Relaxed surfaces of Pd3Se4 (R-3m)

Miller indices refer to the conventional cell with roughly a = 6.6 Å, c = 16.5 Å. A slab's termination, or an adsorbate's site, needn't be the most stable one. Unless it was free, the lattice is the bulk crystal's, which may come from another functional.

A (0001) slab (9 Pd and 12 Se atoms), relaxed in r2SCAN:
21
Lattice="6.8336 0 0 -3.4168 5.9181 0 0 0 27.7237" pbc="T T F"
Se 3.417 1.973 7.105
Se 0 0 7.188
Pd 1.796 1.037 8.669
Pd 5.038 1.037 8.669
Pd 3.417 3.845 8.669
Se 0 0 9.966
Se 3.417 1.973 10.226
Se 0 3.945 12.339
Se 0 0 12.462
Pd 0 1.973 13.862
Pd -1.708 4.932 13.862
Pd 1.708 4.932 13.862
Se 0 3.945 15.262
Se 0 0 15.385
Se 3.417 1.973 17.497
Se 0 3.945 17.758
Pd 3.417 0.101 19.055
Pd 1.796 2.909 19.055
Pd 5.038 2.909 19.055
Se 0 3.945 20.535
Se 3.417 1.973 20.618
